Relaxed crystal structures

NbOI3 (C2), relaxed in rev-vdW-DF2:
{"group": "C2", "cell": {"a": 14.546, "b": 3.895, "c": 12.605, "beta": 119.82}, "sites": [["Nb", "4c", 0.1236, 0, 0.1966], ["O", "4c", 0.1175, 0.5228, 0.1874], ["I", "4c", 0.1058, 0.0325, 0.9543], ["I", "4c", 0.1095, 0.0282, 0.3998], ["I", "4c", 0.1659, 0.5288, 0.7095]]}

KNbO2 (P63/mmc), relaxed in rev-vdW-DF2:
{"group": "P6_3/mmc", "cell": {"a": 3.015, "c": 12.829}, "sites": [["K", "2a", 0, 0, 0], ["Nb", "2d", "1/3", "2/3", 0.75], ["O", "4f", "1/3", "2/3", 0.1501]]}

NbOCl2 (C2), relaxed in rev-vdW-DF2:
{"group": "C2", "cell": {"a": 12.941, "b": 3.884, "c": 6.712, "beta": 105.66}, "sites": [["Nb", "4c", -0.0003, 0, 0.2196], ["O", "4c", -0.0009, 0.47, 0.2277], ["Cl", "4c", 0.1561, 0.964, 0.0825], ["Cl", "4c", 0.1352, 0.958, 0.5693]]}

KNbO2 (P-6m2), relaxed in rev-vdW-DF2:
{"group": "P-6m2", "cell": {"a": 3.013, "c": 6.412}, "sites": [["Nb", "1a", 0, 0, 0], ["O", "2h", "1/3", "2/3", 0.2001], ["K", "1f", "2/3", "1/3", 0.5]]}

NaNbO2 (P63/mmc), relaxed in rev-vdW-DF2:
{"group": "P6_3/mmc", "cell": {"a": 2.964, "c": 11.536}, "sites": [["Na", "2a", 0, 0, 0], ["Nb", "2d", "1/3", "2/3", 0.75], ["O", "4f", "1/3", "2/3", 0.1369]]}

NbOBr2 (C2/m), relaxed in r2SCAN+D4:
{"group": "C2/m", "cell": {"a": 14.198, "b": 3.839, "c": 7.033, "beta": 105.27}, "sites": [["Nb", "4i", -0.0002, 0, 0.214], ["O", "4i", -0.0009, 0.5, 0.2218], ["Br", "4i", 0.1531, 0, 0.0826], ["Br", "4i", 0.1301, 0, 0.5683]]}

NbOBr2 (P2), relaxed in r2SCAN+D4:
{"group": "P2", "cell": {"a": 7.59, "b": 3.878, "c": 7.021, "beta": 104.64}, "sites": [["Nb", "2e", -0.0004, 0, 0.2142], ["O", "2e", -0.0006, 0.4676, 0.2208], ["Br", "2e", 0.2855, 0.9634, 0.0788], ["Br", "2e", 0.2419, 0.9568, 0.5656]]}

NbOBr2 (P-1), relaxed in r2SCAN+D4:
{"group": "P-1", "cell": {"a": 7.357, "b": 3.876, "c": 7.027, "alpha": 90.91, "beta": 105.03, "gamma": 74.46}, "sites": [["Nb", "2i", -0.0005, 0.0324, 0.2139], ["O", "2i", -0.0014, 0.5024, 0.2187], ["Br", "2i", 0.307, 0.8468, 0.0832], ["Br", "2i", 0.2593, 0.8696, 0.5684]]}

NbOBr2 (P-1), relaxed in rev-vdW-DF2:
{"group": "P-1", "cell": {"a": 7.27, "b": 3.874, "c": 7.034, "alpha": 90.71, "beta": 105.04, "gamma": 74.34}, "sites": [["Nb", "2i", -0.0007, 0.0257, 0.2145], ["O", "2i", -0.0025, 0.5043, 0.2201], ["Br", "2i", 0.3118, 0.8448, 0.0844], ["Br", "2i", 0.2646, 0.8669, 0.5688]]}
